Relaxed structures from a DFT study of H on O's site in a stack of monoclinic ZrO2(010) between TiN(001) electrodes with 5.5 more O per nm²

They can include metastable forms and reference structures, such as a clean host or a free molecule. Learned potentials proposed many of the starting structures, and made any amorphous part.

A periodic cell (HN60O123Ti60Zr56), relaxed in r2SCAN:
300
Lattice="10.6607 0 0 3.6445 10.1684 0 0.5174 -0.2549 30.6042" pbc="T T T"
Ti 5.765 7.66 0.036
N 11.175 2.235 0.144
Ti 9.81 6.628 0.075
N 6.053 9.818 0.124
N 8.88 0.392 0.207
N 4.779 1.268 0.17
N 7.146 3.004 0.181
N 2.985 3.853 0.219
N 5.349 5.583 0.203
N 11.896 6.357 0.152
N 7.787 7.203 0.247
N 3.614 8.107 0.202
N 10.162 8.908 0.235
N 9.508 4.662 0.268
N 0.297 0.045 2.239
Ti 8.912 0.465 2.213
N 6.814 0.878 2.211
Ti 4.725 1.306 2.206
N 2.664 1.722 2.228
Ti 11.254 2.115 2.156
N 9.191 2.551 2.234
Ti 7.139 2.972 2.232
N 5.044 3.423 2.187
Ti 2.957 3.791 2.244
N 11.584 4.25 2.208
N 7.43 5.099 2.236
N 3.296 5.98 2.194
N 9.835 6.777 2.224
N 5.694 7.678 2.205
Ti 3.617 8.149 2.225
N 12.211 8.497 2.198
N 8.08 9.344 2.186
Ti 5.989 9.849 2.196
Ti 9.513 4.619 2.268
Ti 5.351 5.532 2.272
Ti 11.908 6.364 2.257
Ti 7.767 7.213 2.286
Ti 10.16 8.948 2.272
N 8.876 0.445 4.347
N 4.734 1.291 4.328
N 11.258 2.132 4.322
N 7.117 2.985 4.335
Ti 5.038 3.405 4.345
N 2.982 3.836 4.338
N 5.36 5.539 4.349
Ti 3.297 5.965 4.314
N 11.893 6.37 4.334
Ti 9.82 6.784 4.348
Ti 5.676 7.666 4.312
N 10.135 8.914 4.341
Ti 8.064 9.353 4.327
N 5.995 9.768 4.327
Ti 0.285 0.035 4.391
Ti 6.805 0.872 4.364
Ti 2.662 1.706 4.385
Ti 9.194 2.545 4.396
Ti 11.582 4.239 4.385
N 9.502 4.667 4.353
Ti 7.426 5.095 4.353
N 7.746 7.219 4.363
N 3.615 8.081 4.353
Ti 12.211 8.498 4.355
Ti 4.731 1.268 6.434
Ti 7.106 2.984 6.434
Ti 2.998 3.859 6.436
Ti 9.473 4.669 6.441
Ti 5.346 5.564 6.446
Ti 11.918 6.387 6.43
Ti 7.7 7.217 6.437
Ti 10.114 8.898 6.416
N 0.27 0.01 6.524
Ti 8.86 0.433 6.462
N 6.795 0.859 6.505
N 2.662 1.711 6.497
Ti 11.251 2.111 6.451
N 9.181 2.547 6.522
N 5.042 3.4 6.481
N 11.573 4.247 6.493
N 7.425 5.094 6.487
N 3.296 5.961 6.495
N 9.806 6.777 6.489
N 5.669 7.645 6.499
Ti 3.641 8.044 6.465
N 12.206 8.491 6.496
N 8.057 9.325 6.481
Ti 5.993 9.721 6.46
N 5.373 5.469 8.438
N 11.882 6.392 8.449
N 4.727 1.305 8.497
N 11.252 2.134 8.51
N 7.101 2.967 8.498
N 2.974 3.83 8.518
Ti 11.588 4.216 8.52
N 9.481 4.645 8.524
N 10.13 8.864 8.451
N 5.985 9.786 8.468
N 8.852 0.434 8.571
Ti 2.667 1.677 8.623
Ti 5.006 3.418 8.636
Ti 9.821 6.742 8.642
N 7.701 7.209 8.563
N 3.613 8.061 8.585
Ti 0.264 0.041 8.715
Ti 6.778 0.916 8.659
Ti 9.178 2.566 8.684
Ti 7.384 5.088 8.733
Ti 12.138 8.474 8.658
Ti 8.121 9.259 8.695
Ti 3.292 6.024 8.956
Ti 5.634 7.641 9.036
O 9.958 6.478 10.513
O 8.459 9.462 10.465
O 10.741 0.311 10.621
O 6.996 1.043 10.59
O 2.509 1.602 10.594
O 5.01 3.42 10.59
O 11.266 4.045 10.63
O 7.482 4.905 10.559
O 2.426 5.616 10.607
O 4.747 6.408 10.562
O 11.957 8.594 10.573
O 9.265 2.526 10.704
O 5.993 8.58 10.672
H 11.988 4.775 10.776
Zr 8.812 0.278 11.425
Zr 9.235 4.656 11.465
Zr 3.454 0.057 11.625
Zr 11.426 2.127 11.717
Zr 3.805 4.717 11.729
Zr 6.331 2.473 11.939
Zr 10.823 7.523 12.063
Zr 5.414 7.427 12.223
O 4.73 1.318 12.652
O 10.032 1.139 12.899
O 2.449 3.635 12.878
O 9.299 6.173 12.901
O 7.773 3.664 12.97
O 2.05 1.075 13.146
O 10.437 3.623 13.072
O 3.95 6.197 13.076
O 6.887 8.806 13.142
O 12.217 8.903 13.063
O 7.444 1.134 13.161
O 5.122 3.731 13.198
O 4.249 8.712 13.244
O 9.625 8.709 13.164
O 6.611 6.25 13.328
O 11.887 6.314 13.267
Zr 3.626 2.371 14.125
Zr 8.991 2.373 14.143
Zr 8.203 7.401 14.119
Zr 13.426 7.509 14.174
Zr 11.635 4.65 14.54
Zr 6.345 4.67 14.643
Zr 5.438 9.718 14.64
Zr 10.8 9.731 14.591
O 3.499 0.673 15.286
O 8.798 0.685 15.371
O 2.616 5.75 15.354
O 8.003 5.757 15.39
O 2.179 3.245 15.606
O 10.198 3.282 15.647
O 4.839 3.267 15.669
O 7.525 3.255 15.687
O 11.994 8.345 15.686
O 3.986 8.361 15.735
O 6.66 8.354 15.728
O 9.342 8.354 15.683
O 0.826 0.69 16.007
O 6.138 0.692 15.963
O 10.662 5.749 15.975
O 5.331 5.756 16.023
Zr 3.613 4.663 16.74
Zr 8.099 9.724 16.747
Zr 8.971 4.639 16.774
Zr 13.419 9.752 16.782
Zr 6.233 2.36 17.196
Zr 11.582 2.378 17.193
Zr 10.729 7.439 17.199
Zr 5.4 7.46 17.225
O 4.522 1.272 17.902
O 9.87 1.297 17.925
O 3.689 6.36 17.924
O 9.035 6.353 17.927
O 2.351 3.738 18.209
O 12.161 8.824 18.243
O 5.018 3.743 18.324
O 7.682 3.737 18.252
O 10.356 3.756 18.315
O 4.166 8.844 18.344
O 6.837 8.828 18.261
O 9.497 8.835 18.313
O 1.851 1.275 18.648
O 7.176 1.266 18.648
O 6.339 6.352 18.671
O 11.673 6.353 18.657
Zr 3.572 2.347 19.36
Zr 8.898 2.351 19.374
Zr 8.059 7.427 19.373
Zr 13.392 7.434 19.375
Zr 6.279 4.631 19.821
Zr 11.608 4.641 19.818
Zr 5.43 9.724 19.828
Zr 10.752 9.719 19.817
O 3.516 0.622 20.512
O 8.834 0.623 20.512
O 2.683 5.698 20.509
O 8.015 5.695 20.514
O 2.165 3.238 20.917
O 4.833 3.228 20.864
O 10.155 3.239 20.858
O 3.988 8.311 20.876
O 6.647 8.317 20.935
O 9.317 8.312 20.863
O 11.978 8.317 20.921
O 7.496 3.238 20.954
O 0.815 0.629 21.261
O 6.173 0.61 21.283
O 5.345 5.69 21.297
O 10.663 5.696 21.287
Zr 3.607 4.607 21.988
Zr 8.932 4.608 22.006
Zr 8.075 9.691 21.99
Zr 13.413 9.703 21.982
Zr 6.216 2.344 22.43
Zr 11.537 2.361 22.418
Zr 5.373 7.413 22.44
Zr 10.695 7.425 22.416
O 4.502 1.238 23.128
O 3.639 6.324 23.135
O 8.958 6.339 23.134
O 9.818 1.246 23.168
O 2.324 3.734 23.477
O 4.999 3.715 23.549
O 7.674 3.722 23.535
O 10.328 3.735 23.529
O 4.112 8.79 23.516
O 6.789 8.78 23.481
O 9.453 8.798 23.521
O 12.117 8.807 23.46
O 1.828 1.244 23.805
O 7.167 1.275 23.879
O 6.278 6.31 23.933
O 11.636 6.324 23.877
Zr 3.529 2.315 24.57
Zr 8.901 2.333 24.636
Zr 7.989 7.368 24.601
Zr 13.321 7.373 24.578
Zr 5.322 9.73 25.014
Zr 10.695 9.72 24.976
Zr 6.284 4.569 25.103
Zr 11.605 4.63 25.081
O 3.344 0.62 25.718
O 7.934 5.721 25.834
O 8.655 0.696 25.874
O 2.629 5.682 25.862
O 3.849 8.299 26.041
O 4.829 3.13 26.077
O 2.182 3.169 26.139
O 10.21 3.283 26.054
O 9.221 8.294 26.076
O 11.892 8.377 26.091
O 6.498 8.348 26.201
O 5.893 0.554 26.336
O 11.246 0.664 26.309
O 7.52 3.237 26.305
O 10.58 5.834 26.42
O 5.203 5.59 26.476
Zr 7.914 9.669 27.183
Zr 13.311 9.651 27.24
Zr 3.605 4.41 27.282
Zr 9.072 4.666 27.289
Zr 5.116 7.325 27.527
Zr 6.202 2.133 27.568
Zr 11.539 2.24 27.63
Zr 10.58 7.627 27.598
O 4.413 1.119 28.378
O 4.197 8.912 28.468
O 10.014 3.292 28.586
O 2.028 3.782 28.634
O 12.236 8.37 28.647
O 2.05 0.817 28.686
O 7.392 0.953 28.707
O 10.176 0.957 28.698
O 5.222 3.499 28.715
O 3.862 5.982 28.665
O 9.102 8.755 28.667
O 7.74 4.773 28.774
O 10.093 6.146 28.819
O 6.539 7.543 28.827
Ti 0.718 -0.137 29.979
Ti 3.325 1.198 30.065
Ti 9.744 2.353 30.254
Ti 7.324 0.727 30.501
Ti 12.234 3.986 30.491
Ti 7.9 4.846 30.54
Ti 5.461 3.31 30.601
Ti 3.825 5.86 30.575
Ti 12.632 8.277 30.571
Ti 8.749 8.967 30.57

A periodic cell (HN60O123Ti60Zr56), relaxed in r2SCAN:
300
Lattice="10.6607 0 0 3.6445 10.1684 0 0.5174 -0.2549 30.6042" pbc="T T T"
Ti 4.942 3.57 -0.001
Ti 5.764 7.664 0.04
N 11.174 2.238 0.148
Ti 9.81 6.63 0.076
N 6.052 9.822 0.127
N 8.879 0.395 0.21
N 4.778 1.272 0.173
N 7.145 3.008 0.185
N 2.985 3.857 0.225
N 5.348 5.587 0.208
N 11.896 6.361 0.156
N 3.614 8.109 0.206
N 10.161 8.911 0.237
N 9.507 4.666 0.27
N 7.786 7.206 0.25
N 0.296 0.049 2.243
Ti 8.912 0.47 2.216
N 6.813 0.883 2.214
Ti 4.723 1.31 2.209
N 2.663 1.727 2.234
Ti 11.254 2.12 2.163
N 9.19 2.555 2.237
Ti 7.139 2.977 2.236
N 5.043 3.428 2.193
N 11.583 4.254 2.212
N 7.429 5.103 2.239
N 3.296 5.984 2.204
N 9.835 6.78 2.228
N 5.693 7.681 2.209
Ti 3.616 8.152 2.23
N 12.211 8.501 2.202
N 8.079 9.348 2.189
Ti 5.987 9.853 2.201
Ti 2.956 3.794 2.252
Ti 9.512 4.623 2.272
Ti 5.349 5.538 2.278
Ti 11.907 6.367 2.263
Ti 7.767 7.217 2.29
Ti 10.16 8.952 2.276
N 8.874 0.449 4.349
N 4.733 1.296 4.331
N 11.257 2.138 4.328
N 7.116 2.99 4.338
Ti 3.293 5.968 4.327
N 11.892 6.373 4.343
Ti 5.675 7.67 4.318
N 10.134 8.918 4.344
Ti 8.063 9.358 4.33
N 5.994 9.773 4.33
Ti 0.284 0.039 4.394
Ti 6.803 0.876 4.367
Ti 2.662 1.715 4.392
Ti 9.192 2.551 4.4
Ti 5.037 3.41 4.353
N 2.979 3.842 4.35
Ti 11.58 4.244 4.383
N 9.502 4.67 4.36
Ti 7.427 5.098 4.355
N 5.359 5.543 4.354
Ti 9.822 6.786 4.353
N 7.747 7.223 4.366
N 3.615 8.085 4.356
Ti 12.21 8.501 4.359
Ti 4.729 1.273 6.436
Ti 7.106 2.992 6.438
Ti 5.35 5.566 6.449
Ti 11.913 6.38 6.445
Ti 7.701 7.22 6.439
Ti 10.114 8.904 6.416
N 0.269 0.017 6.524
Ti 8.861 0.439 6.462
N 6.793 0.864 6.506
N 2.662 1.719 6.505
Ti 11.25 2.127 6.457
N 9.178 2.551 6.526
N 5.038 3.408 6.489
Ti 2.985 3.87 6.452
N 11.57 4.25 6.513
Ti 9.48 4.668 6.451
N 7.427 5.098 6.486
N 3.295 5.966 6.523
N 9.807 6.781 6.493
N 5.668 7.65 6.506
Ti 3.636 8.051 6.464
N 12.204 8.496 6.499
N 8.057 9.33 6.481
Ti 5.993 9.728 6.46
N 5.381 5.478 8.44
N 4.725 1.308 8.5
N 11.248 2.133 8.513
N 7.098 2.972 8.503
N 9.473 4.648 8.531
N 11.885 6.399 8.458
N 10.128 8.873 8.454
N 5.987 9.789 8.469
N 8.849 0.438 8.57
Ti 2.679 1.68 8.624
Ti 5.016 3.429 8.637
N 2.97 3.844 8.554
Ti 11.572 4.185 8.607
Ti 9.826 6.758 8.639
N 7.707 7.214 8.559
N 3.609 8.072 8.583
Ti 0.267 0.045 8.718
Ti 6.768 0.906 8.662
Ti 9.154 2.558 8.685
Ti 7.39 5.1 8.749
Ti 12.143 8.491 8.664
Ti 8.116 9.262 8.697
Ti 3.295 6.045 8.911
Ti 5.635 7.648 9.015
O 9.974 6.493 10.505
O 8.445 9.455 10.467
O 10.747 0.317 10.612
O 6.986 1.03 10.588
O 2.515 1.607 10.59
O 5.024 3.423 10.592
O 11.26 4.032 10.599
O 7.494 4.926 10.562
O 4.682 6.382 10.564
O 11.96 8.607 10.572
O 9.228 2.51 10.704
H 12.195 5.129 10.703
O 2.37 5.716 10.678
O 5.983 8.554 10.658
Zr 8.82 0.288 11.427
Zr 9.281 4.658 11.434
Zr 3.445 0.06 11.629
Zr 11.424 2.17 11.678
Zr 3.819 4.7 11.735
Zr 6.344 2.468 11.935
Zr 10.83 7.533 12.065
Zr 5.404 7.413 12.215
O 4.731 1.315 12.644
O 10.043 1.16 12.886
O 2.447 3.638 12.865
O 9.302 6.182 12.881
O 7.767 3.661 12.974
O 2.058 1.078 13.142
O 10.436 3.644 13.061
O 3.955 6.178 13.085
O 6.882 8.799 13.131
O 12.225 8.906 13.064
O 7.451 1.131 13.157
O 5.113 3.733 13.185
O 4.25 8.702 13.236
O 9.627 8.717 13.162
O 6.611 6.247 13.32
O 11.881 6.325 13.286
Zr 3.621 2.365 14.118
Zr 8.996 2.377 14.134
Zr 8.207 7.397 14.105
Zr 13.429 7.504 14.176
Zr 11.636 4.652 14.539
Zr 6.351 4.666 14.635
Zr 5.44 9.719 14.629
Zr 10.806 9.731 14.589
O 3.505 0.669 15.279
O 8.805 0.686 15.366
O 2.618 5.749 15.357
O 8.009 5.754 15.378
O 2.184 3.243 15.6
O 10.203 3.283 15.639
O 4.845 3.265 15.659
O 7.529 3.256 15.688
O 11.999 8.346 15.687
O 3.989 8.362 15.731
O 6.662 8.355 15.723
O 9.344 8.35 15.678
O 0.833 0.689 16.006
O 6.144 0.689 15.963
O 10.665 5.748 15.977
O 5.339 5.754 16.021
Zr 3.62 4.661 16.736
Zr 8.102 9.721 16.741
Zr 8.973 4.639 16.77
Zr 13.423 9.753 16.778
Zr 6.236 2.36 17.192
Zr 11.586 2.378 17.188
Zr 10.731 7.441 17.196
Zr 5.403 7.461 17.219
O 4.522 1.272 17.896
O 9.872 1.299 17.921
O 3.692 6.36 17.92
O 9.034 6.355 17.922
O 2.355 3.738 18.205
O 12.163 8.826 18.242
O 5.022 3.742 18.32
O 7.685 3.739 18.251
O 10.359 3.757 18.312
O 4.169 8.844 18.341
O 6.839 8.828 18.257
O 9.5 8.835 18.311
O 1.852 1.277 18.648
O 7.177 1.268 18.648
O 6.34 6.354 18.67
O 11.673 6.355 18.657
Zr 3.575 2.346 19.356
Zr 8.901 2.352 19.371
Zr 8.06 7.428 19.37
Zr 13.395 7.434 19.37
Zr 6.282 4.632 19.819
Zr 11.61 4.642 19.815
Zr 5.432 9.725 19.825
Zr 10.755 9.72 19.814
O 3.519 0.622 20.508
O 8.837 0.624 20.51
O 2.687 5.699 20.506
O 8.017 5.696 20.511
O 2.167 3.239 20.915
O 4.835 3.229 20.862
O 10.157 3.24 20.855
O 3.99 8.312 20.874
O 6.649 8.318 20.934
O 9.319 8.313 20.861
O 11.981 8.319 20.92
O 7.499 3.24 20.954
O 0.818 0.629 21.261
O 6.176 0.61 21.283
O 5.348 5.69 21.297
O 10.667 5.696 21.286
Zr 3.609 4.608 21.986
Zr 8.934 4.609 22.004
Zr 8.077 9.692 21.988
Zr 13.415 9.704 21.98
Zr 6.217 2.346 22.428
Zr 11.539 2.363 22.416
Zr 5.374 7.415 22.438
Zr 10.697 7.426 22.414
O 4.502 1.24 23.125
O 3.639 6.326 23.134
O 8.959 6.341 23.133
O 9.818 1.249 23.166
O 2.325 3.737 23.476
O 5 3.716 23.549
O 7.676 3.725 23.535
O 10.33 3.737 23.529
O 4.114 8.792 23.516
O 6.791 8.782 23.48
O 9.455 8.8 23.52
O 12.119 8.809 23.459
O 1.828 1.247 23.805
O 7.167 1.277 23.88
O 6.278 6.313 23.935
O 11.636 6.327 23.878
Zr 3.53 2.318 24.569
Zr 8.902 2.335 24.635
Zr 7.991 7.37 24.6
Zr 13.322 7.375 24.577
Zr 5.323 9.733 25.014
Zr 10.696 9.721 24.976
Zr 6.284 4.571 25.104
Zr 11.605 4.632 25.081
O 3.347 0.622 25.716
O 7.934 5.724 25.834
O 8.657 0.697 25.873
O 2.63 5.684 25.862
O 3.85 8.301 26.041
O 4.828 3.132 26.079
O 2.182 3.172 26.139
O 10.209 3.286 26.054
O 9.222 8.297 26.076
O 11.893 8.379 26.093
O 6.499 8.351 26.203
O 5.896 0.556 26.339
O 11.249 0.666 26.311
O 7.519 3.239 26.307
O 10.581 5.836 26.422
O 5.204 5.592 26.48
Zr 7.917 9.672 27.183
Zr 13.313 9.653 27.24
Zr 3.603 4.412 27.283
Zr 9.071 4.668 27.29
Zr 5.118 7.328 27.527
Zr 6.202 2.136 27.57
Zr 11.539 2.243 27.633
Zr 10.581 7.63 27.599
O 4.413 1.121 28.38
O 4.197 8.913 28.47
O 10.013 3.294 28.587
O 2.029 3.783 28.638
O 12.236 8.374 28.649
O 2.049 0.82 28.688
O 7.391 0.959 28.711
O 10.176 0.959 28.699
O 5.221 3.502 28.72
O 3.86 5.985 28.667
O 9.102 8.757 28.669
O 7.74 4.776 28.777
O 10.094 6.149 28.822
O 6.537 7.543 28.831
Ti 0.718 -0.134 29.98
Ti 3.325 1.201 30.066
Ti 9.744 2.357 30.256
Ti 7.323 0.731 30.504
Ti 12.235 3.988 30.5
Ti 7.9 4.849 30.544
Ti 3.825 5.864 30.573
Ti 12.63 8.28 30.573
Ti 8.749 8.97 30.572

A periodic cell (HN60O123Ti60Zr56), relaxed in r2SCAN:
300
Lattice="10.6607 0 0 3.6445 10.1684 0 0.5174 -0.2549 30.6042" pbc="T T T"
Ti 4.952 3.565 0.001
Ti 5.782 7.662 0.037
N 11.198 2.222 0.147
Ti 9.829 6.622 0.073
N 6.072 9.815 0.129
N 8.893 0.388 0.212
N 4.798 1.269 0.177
N 7.174 2.997 0.186
N 3.011 3.845 0.225
N 5.365 5.582 0.214
N 11.915 6.361 0.157
N 3.635 8.102 0.211
N 10.179 8.904 0.239
N 9.523 4.662 0.269
N 7.802 7.202 0.253
N 0.317 0.043 2.246
Ti 8.934 0.464 2.214
N 6.837 0.877 2.217
Ti 4.747 1.305 2.208
N 2.685 1.721 2.234
Ti 11.28 2.113 2.16
N 9.216 2.549 2.241
Ti 7.157 2.974 2.239
N 5.07 3.421 2.199
N 11.607 4.246 2.197
N 7.451 5.096 2.244
N 3.319 5.979 2.206
N 9.856 6.773 2.229
N 5.715 7.672 2.211
Ti 3.64 8.145 2.232
N 12.233 8.495 2.203
N 8.101 9.342 2.189
Ti 6.011 9.848 2.207
Ti 2.987 3.784 2.266
Ti 9.536 4.615 2.276
Ti 5.372 5.532 2.282
Ti 11.928 6.367 2.264
Ti 7.789 7.206 2.291
Ti 10.18 8.946 2.276
N 8.9 0.443 4.35
N 4.759 1.286 4.329
N 11.282 2.135 4.343
N 7.148 2.982 4.341
Ti 11.608 4.244 4.335
Ti 3.323 5.964 4.33
N 11.918 6.366 4.349
Ti 5.698 7.661 4.324
N 10.16 8.91 4.34
Ti 8.089 9.351 4.33
N 6.017 9.764 4.324
Ti 0.302 0.035 4.395
Ti 6.836 0.873 4.372
Ti 2.679 1.707 4.392
Ti 9.224 2.549 4.408
Ti 5.069 3.4 4.356
N 3.005 3.834 4.369
N 9.532 4.666 4.371
Ti 7.455 5.088 4.364
N 5.387 5.533 4.359
Ti 9.847 6.772 4.359
N 7.772 7.216 4.365
N 3.638 8.08 4.354
Ti 12.234 8.495 4.358
Ti 4.761 1.248 6.43
Ti 7.159 2.986 6.429
Ti 2.974 3.847 6.426
Ti 11.938 6.35 6.44
Ti 7.724 7.221 6.428
Ti 10.144 8.896 6.403
Ti 6.007 9.715 6.426
N 0.288 0.01 6.524
Ti 8.899 0.43 6.458
N 6.829 0.856 6.5
N 2.681 1.688 6.494
Ti 11.269 2.164 6.499
N 9.217 2.552 6.54
N 5.076 3.384 6.494
N 11.606 4.255 6.513
Ti 9.558 4.657 6.469
N 7.463 5.093 6.498
Ti 5.373 5.554 6.451
N 3.325 5.95 6.539
N 9.827 6.782 6.496
N 5.691 7.638 6.504
Ti 3.654 8.047 6.452
N 12.226 8.49 6.497
N 8.082 9.321 6.474
N 5.412 5.471 8.448
N 4.759 1.279 8.492
N 11.271 2.111 8.531
N 7.13 2.969 8.518
N 2.975 3.744 8.493
N 11.88 6.428 8.454
N 10.151 8.883 8.46
N 6.009 9.761 8.473
N 8.872 0.428 8.582
Ti 2.634 1.546 8.576
Ti 5.178 3.325 8.595
N 9.56 4.653 8.559
Ti 9.797 6.781 8.636
N 7.732 7.218 8.569
N 3.629 8.078 8.585
Ti 0.223 0 8.745
Ti 6.829 0.863 8.655
Ti 9.228 2.572 8.692
Ti 12.147 8.467 8.68
Ti 8.165 9.284 8.7
Ti 7.401 5.119 8.752
Ti 3.441 6.09 8.872
Ti 11.643 4.465 9.001
Ti 5.706 7.705 8.999
H 3.124 3.591 9.488
O 2.422 5.303 10.312
O 9.954 6.474 10.511
O 8.441 9.438 10.481
O 10.72 0.284 10.639
O 6.944 1.012 10.587
O 2.497 1.605 10.581
O 4.931 3.432 10.559
O 7.469 4.89 10.565
O 4.628 6.427 10.565
O 11.959 8.572 10.585
O 9.162 2.456 10.734
O 11.142 3.955 10.719
O 5.982 8.573 10.665
Zr 8.77 0.287 11.443
Zr 9.231 4.641 11.495
Zr 3.442 0.073 11.63
Zr 11.372 2.112 11.7
Zr 3.711 4.737 11.739
Zr 6.306 2.503 11.904
Zr 10.763 7.533 12.072
Zr 5.355 7.441 12.212
O 4.709 1.341 12.639
O 9.996 1.131 12.916
O 2.406 3.661 12.927
O 9.245 6.191 12.897
O 7.727 3.678 12.982
O 2.032 1.084 13.143
O 10.381 3.617 13.108
O 3.865 6.228 13.05
O 6.837 8.816 13.137
O 12.159 8.914 13.076
O 7.4 1.153 13.156
O 5.077 3.757 13.164
O 4.203 8.723 13.247
O 9.566 8.727 13.173
O 6.543 6.268 13.331
O 11.843 6.318 13.253
Zr 3.598 2.38 14.121
Zr 8.148 7.414 14.123
Zr 8.948 2.375 14.154
Zr 13.372 7.529 14.183
Zr 11.604 4.647 14.541
Zr 6.309 4.67 14.632
Zr 5.4 9.733 14.636
Zr 10.752 9.743 14.593
O 3.467 0.681 15.285
O 8.756 0.69 15.38
O 2.578 5.763 15.354
O 7.963 5.762 15.383
O 2.151 3.254 15.621
O 4.812 3.278 15.654
O 7.492 3.262 15.692
O 10.165 3.285 15.663
O 3.946 8.372 15.737
O 6.621 8.365 15.725
O 9.3 8.362 15.687
O 11.95 8.356 15.692
O 0.793 0.7 16.012
O 6.1 0.704 15.968
O 5.296 5.764 16.019
O 10.626 5.757 15.975
Zr 3.581 4.673 16.737
Zr 8.063 9.735 16.749
Zr 8.938 4.648 16.773
Zr 13.385 9.762 16.788
Zr 6.204 2.37 17.201
Zr 11.551 2.389 17.2
Zr 10.694 7.445 17.202
Zr 5.365 7.466 17.223
O 4.49 1.284 17.903
O 9.841 1.305 17.933
O 3.655 6.369 17.923
O 9 6.363 17.926
O 2.322 3.749 18.217
O 12.131 8.832 18.248
O 7.653 3.746 18.256
O 4.989 3.753 18.322
O 10.325 3.767 18.323
O 6.805 8.836 18.261
O 9.466 8.844 18.317
O 4.136 8.851 18.348
O 1.823 1.284 18.655
O 7.147 1.276 18.652
O 6.308 6.362 18.673
O 11.641 6.362 18.662
Zr 3.544 2.357 19.364
Zr 8.871 2.361 19.38
Zr 8.03 7.438 19.376
Zr 13.364 7.443 19.378
Zr 6.254 4.64 19.822
Zr 11.583 4.649 19.821
Zr 5.404 9.732 19.83
Zr 10.727 9.726 19.819
O 3.493 0.63 20.514
O 8.81 0.632 20.517
O 2.66 5.707 20.513
O 7.99 5.704 20.515
O 2.143 3.247 20.922
O 4.81 3.237 20.866
O 10.132 3.247 20.863
O 3.964 8.319 20.88
O 6.624 8.326 20.938
O 9.293 8.32 20.866
O 11.955 8.326 20.925
O 7.473 3.248 20.958
O 0.794 0.637 21.266
O 6.151 0.618 21.288
O 5.323 5.699 21.301
O 10.641 5.705 21.291
Zr 3.586 4.617 21.992
Zr 8.911 4.618 22.009
Zr 8.054 9.7 21.992
Zr 13.392 9.713 21.985
Zr 6.197 2.352 22.434
Zr 11.519 2.369 22.423
Zr 5.353 7.422 22.445
Zr 10.676 7.433 22.421
O 4.484 1.247 23.131
O 3.621 6.332 23.141
O 8.939 6.349 23.139
O 9.801 1.255 23.173
O 2.308 3.743 23.483
O 7.658 3.731 23.539
O 10.311 3.745 23.533
O 4.095 8.799 23.522
O 6.772 8.788 23.485
O 9.436 8.807 23.526
O 12.101 8.815 23.465
O 4.982 3.724 23.554
O 1.812 1.254 23.812
O 7.151 1.284 23.884
O 6.262 6.319 23.938
O 11.621 6.333 23.882
Zr 3.516 2.325 24.576
Zr 8.888 2.343 24.641
Zr 7.974 7.378 24.608
Zr 13.306 7.383 24.585
Zr 5.309 9.739 25.019
Zr 10.681 9.728 24.979
Zr 6.27 4.578 25.108
Zr 11.593 4.637 25.084
O 3.335 0.628 25.724
O 7.92 5.73 25.839
O 8.645 0.704 25.877
O 2.615 5.691 25.871
O 3.838 8.308 26.048
O 4.82 3.136 26.085
O 2.174 3.178 26.142
O 10.204 3.289 26.057
O 9.207 8.302 26.083
O 11.881 8.388 26.096
O 6.487 8.357 26.206
O 5.882 0.56 26.343
O 11.24 0.672 26.32
O 7.513 3.246 26.309
O 10.566 5.843 26.42
O 5.19 5.6 26.48
Zr 7.903 9.679 27.193
Zr 13.304 9.664 27.247
Zr 3.593 4.414 27.29
Zr 9.066 4.67 27.289
Zr 5.111 7.333 27.53
Zr 6.203 2.137 27.572
Zr 11.545 2.25 27.643
Zr 10.573 7.636 27.601
O 4.416 1.13 28.389
O 4.187 8.912 28.477
O 10.01 3.295 28.586
O 2.039 3.773 28.649
O 12.236 8.371 28.649
O 2.059 0.805 28.686
O 7.401 0.954 28.706
O 10.186 0.964 28.708
O 5.238 3.506 28.723
O 3.865 5.985 28.674
O 9.103 8.764 28.675
O 7.746 4.779 28.785
O 10.101 6.15 28.824
O 6.541 7.544 28.828
Ti 0.729 -0.137 29.984
Ti 3.327 1.202 30.07
Ti 9.759 2.362 30.256
Ti 7.345 0.731 30.5
Ti 12.259 3.978 30.544
Ti 7.918 4.846 30.549
Ti 3.845 5.861 30.576
Ti 12.644 8.269 30.569
Ti 8.765 8.968 30.58
